Relaxed structures from a DFT study of the aqueous equilibrium [VO3(OH)]²⁻ ⇌ [VO4]³⁻ + H⁺

They can include metastable forms and fragments. Learned potentials proposed many of the starting structures.

A dissolved species (2 H, 5 O and 1 V atoms, charge -3, singlet), relaxed in B3LYP-D4 in a continuum of water:
8
pbc="F F F"
V -0.148 -0.026 -0.111
O -1.225 -0.987 1.407
O 0.769 0.928 -1.731
O 1.054 -1.222 -0.08
O 0.079 1.339 0.872
O -1.524 -0.196 -1.09
H -0.675 -1.006 2.203
H 1.67 1.17 -1.471

A dissolved species (4 O and 1 V atoms, charge -3, singlet), relaxed in B3LYP-D4 in a continuum of water:
5
pbc="F F F"
V 0 0 0
O -1.468 0.662 -0.6
O -0.113 -1.714 0.019
O 0.278 0.574 1.596
O 1.303 0.478 -1.014

A dissolved species with 12 outer waters (24 H, 16 O and 1 V atoms, charge -3, singlet), relaxed in B3LYP-D4 in a continuum of water:
41
pbc="F F F"
V 0.144 -0.333 -0.567
O -1.271 0.393 -1.239
O -0.183 -1.961 -0.173
O 0.594 0.51 0.871
O 1.424 -0.236 -1.681
O 2.06 -3.291 0.462
H 1.195 -2.836 0.255
H 2.729 -2.637 0.152
O 0.607 3.174 0.411
H 0.62 2.208 0.651
H -0.285 3.271 0.007
O 3.675 -1.255 -0.578
H 2.879 -0.929 -1.081
H 3.733 -0.584 0.137
O -1.166 0.513 2.881
H -0.491 0.536 2.143
H -1.909 1.056 2.547
O 2.561 2.278 -1.455
H 1.889 2.727 -0.896
H 2.172 1.377 -1.593
O -1.54 0.845 -3.844
H -2.197 1.554 -3.891
H -1.434 0.667 -2.865
O -3.487 -0.344 0.083
H -3.117 -1.007 0.709
H -2.689 -0.085 -0.463
O 2.211 -5.508 -1.113
H 2.165 -4.706 -0.529
H 2.497 -6.223 -0.526
O -1.971 2.926 -0.675
H -2.508 2.777 0.129
H -1.699 2 -0.931
O -1.994 -1.993 1.849
H -1.733 -1.178 2.335
H -1.313 -2.051 1.123
O 3.236 0.963 1.152
H 2.262 0.748 1.129
H 3.33 1.543 0.373
O -3.322 1.889 1.603
H -3.515 1.067 1.074
H -4.157 2.134 2.028

A dissolved species with 12 outer waters (24 H, 16 O and 1 V atoms, charge -3, singlet), relaxed in B3LYP-D4 in a continuum of water:
41
pbc="F F F"
V 1.005 0.501 0.071
O -0.519 0.814 -0.683
O 1.08 -1.163 0.524
O 1.174 1.479 1.447
O 2.261 0.854 -1.03
O -2.073 2.849 0.163
H -2.505 2.429 0.933
H -1.489 2.122 -0.194
O 1.882 -2.641 -1.598
H 2.025 -1.947 -2.28
H 1.632 -2.118 -0.786
O 0.704 -1.53 3.218
H 0.246 -0.693 3.45
H 0.884 -1.423 2.249
O -0.875 -0.495 -3.025
H -0.768 -0.018 -2.156
H -0.914 -1.445 -2.787
O -2.61 -0.584 0.268
H -2.189 -1.457 0.448
H -1.854 -0.055 -0.111
O -2.963 1.132 2.294
H -2.913 0.402 1.616
H -3.817 1.028 2.738
O 1.941 -0.423 -3.357
H 0.959 -0.438 -3.402
H 2.113 0.105 -2.526
O -0.673 -3.234 -2.244
H -0.763 -3.999 -2.831
H 0.304 -3.13 -2.074
O 0.23 4.022 1.295
H 0.667 3.135 1.373
H -0.64 3.778 0.908
O -0.446 1.047 3.549
H 0.142 1.254 2.771
H -1.355 1.066 3.179
O -1.034 -2.853 0.528
H -1.052 -3.148 -0.405
H -0.247 -2.242 0.557
O 4.194 2.543 -0.353
H 3.47 1.904 -0.618
H 4.784 2.574 -1.12

A dissolved species with 12 outer waters (24 H, 16 O and 1 V atoms, charge -3, singlet), relaxed in B3LYP-D4 in a continuum of water:
41
pbc="F F F"
V 0.4 0.971 -0.279
O -1.274 1.144 -0.641
O 0.833 -0.704 -0.388
O 0.722 1.525 1.302
O 1.328 1.844 -1.405
O -2.77 -2.318 0.626
H -3.207 -3.136 0.906
H -1.846 -2.351 0.998
O -2.992 0.437 1.328
H -3.097 -0.519 1.144
H -2.381 0.746 0.603
O 0.01 -1.704 -2.743
H 0.387 -1.388 -1.875
H -0.952 -1.56 -2.596
O 3.415 1.786 1.672
H 3.725 1.617 0.757
H 2.429 1.7 1.591
O 0.83 0.767 -3.86
H 1.084 1.187 -2.996
H 0.544 -0.135 -3.59
O -0.257 -2.119 1.589
H 0.179 -1.634 0.828
H -0.419 -1.4 2.239
O 3.323 -1.479 -0.773
H 3.316 -1.977 -1.604
H 2.365 -1.207 -0.626
O 3.952 1.239 -1.085
H 3.877 0.26 -1.027
H 3.012 1.518 -1.251
O -0.82 0.249 3.059
H -1.679 0.326 2.578
H -0.192 0.752 2.46
O -2.542 -0.971 -1.829
H -2.095 -0.181 -1.427
H -2.691 -1.558 -1.058
O -1.657 2.077 -3.191
H -0.866 1.674 -3.605
H -1.566 1.797 -2.245
O -0.943 1.267 5.586
H -0.591 0.569 6.159
H -0.892 0.889 4.671

A dissolved species with 12 outer waters (24 H, 16 O and 1 V atoms, charge -3, singlet), relaxed in B3LYP-D4 in a continuum of water:
41
pbc="F F F"
V 0.339 0.278 -0.507
O -1.227 0.745 -1.038
O 0.485 -1.437 -0.578
O 0.562 0.781 1.123
O 1.516 0.993 -1.491
O -0.03 3.221 1.932
H 0.575 3.838 1.495
H 0.26 2.31 1.623
O 2.296 -0.426 -3.685
H 2.026 0.125 -2.907
H 1.919 -1.307 -3.473
O -2.347 2.74 0.415
H -1.592 3.039 0.97
H -1.941 2.036 -0.159
O -1.183 -0.32 2.874
H -2.048 0.066 2.609
H -0.531 0.102 2.251
O -3.148 -1.011 -0.295
H -2.462 -0.368 -0.625
H -2.611 -1.675 0.19
O 1.045 -2.804 -2.769
H 1.683 -3.479 -2.493
H 0.816 -2.308 -1.926
O 2.428 -2.645 0.791
H 1.98 -3.298 1.349
H 1.694 -2.207 0.271
O -3.616 0.72 1.854
H -3.589 0.058 1.123
H -3.229 1.524 1.429
O -1.266 -2.563 1.162
H -1.253 -1.877 1.867
H -0.602 -2.217 0.508
O 2.879 -0.199 2.104
H 2.818 -1.115 1.752
H 2.016 0.201 1.81
O -1.597 1.933 -3.393
H -2.394 2.468 -3.267
H -1.455 1.487 -2.51
O 3.963 0.992 -0.253
H 3.102 1.012 -0.742
H 3.716 0.589 0.608

A dissolved species with 12 outer waters (24 H, 16 O and 1 V atoms, charge -3, singlet), relaxed in B3LYP-D4 in a continuum of water:
41
pbc="F F F"
V -0.078 -0.432 -0.264
O -1.289 0.228 -1.258
O -0.213 -2.144 -0.231
O -0.261 0.186 1.328
O 1.469 0.012 -0.869
O -2.604 0.176 2.543
H -2.666 1.015 3.022
H -1.693 0.187 2.117
O 2.107 -3.206 0.77
H 2.665 -2.897 0.03
H 1.219 -2.853 0.507
O 3.001 -2.015 -1.772
H 2.484 -1.229 -1.445
H 2.296 -2.594 -2.132
O -3.634 3.208 -0.373
H -3.762 2.244 -0.218
H -2.708 3.25 -0.701
O -3.703 0.426 -0.028
H -2.844 0.31 -0.516
H -3.438 0.328 0.914
O 2.021 0.134 2.816
H 2.571 0.66 2.206
H 1.157 0.09 2.329
O -0.961 2.925 -1.264
H -1.121 1.943 -1.313
H -0.472 3.019 -0.412
O 0.382 2.835 1.189
H 0.076 1.896 1.306
H 1.329 2.711 0.974
O 0.599 -3.426 -2.431
H 0.243 -2.977 -1.611
H 0.635 -4.367 -2.203
O 1.429 2.054 -2.674
H 1.482 1.276 -2.059
H 0.643 2.529 -2.339
O 2.919 1.697 0.582
H 2.42 1.052 -0.003
H 3.701 1.962 0.077
O -2.062 -3.216 1.373
H -1.967 -4.173 1.267
H -1.371 -2.825 0.766

A dissolved species with 12 outer waters (24 H, 16 O and 1 V atoms, charge -3, singlet), relaxed in B3LYP-D4 in a continuum of water:
41
pbc="F F F"
V -0.387 -0.806 -0.261
O -1.731 0.052 -0.903
O -0.649 -2.476 -0.398
O -0.188 -0.374 1.392
O 1.024 -0.372 -1.145
O -1.086 2.707 -0.944
H -0.114 2.66 -1.092
H -1.366 1.755 -0.988
O 1.693 2.237 -1.103
H 1.48 1.263 -1.104
H 1.894 2.448 -0.168
O 2.233 0.056 2.482
H 1.334 -0.153 2.105
H 2.313 1.02 2.332
O 3.367 -0.965 0.1
H 3.116 -0.645 0.994
H 2.54 -0.791 -0.42
O -1.622 -1.394 3.361
H -1.065 -0.989 2.631
H -0.994 -1.601 4.068
O 0.955 -0.964 -3.701
H 1.053 -0.707 -2.731
H 1.761 -0.661 -4.143
O 0.097 -3.528 -2.798
H -0.189 -3.177 -1.914
H 0.458 -2.736 -3.246
O -1.685 0.101 -3.636
H -0.778 -0.22 -3.815
H -1.74 0.085 -2.646
O -3.466 0.877 1.007
H -2.86 0.54 0.294
H -2.872 1.403 1.567
O -2.041 -3.619 1.64
H -1.959 -2.921 2.324
H -1.543 -3.236 0.871
O -0.706 2.244 1.813
H -0.537 1.268 1.696
H -0.916 2.539 0.898
O 1.963 2.764 1.687
H 0.98 2.7 1.819
H 2.232 3.61 2.076
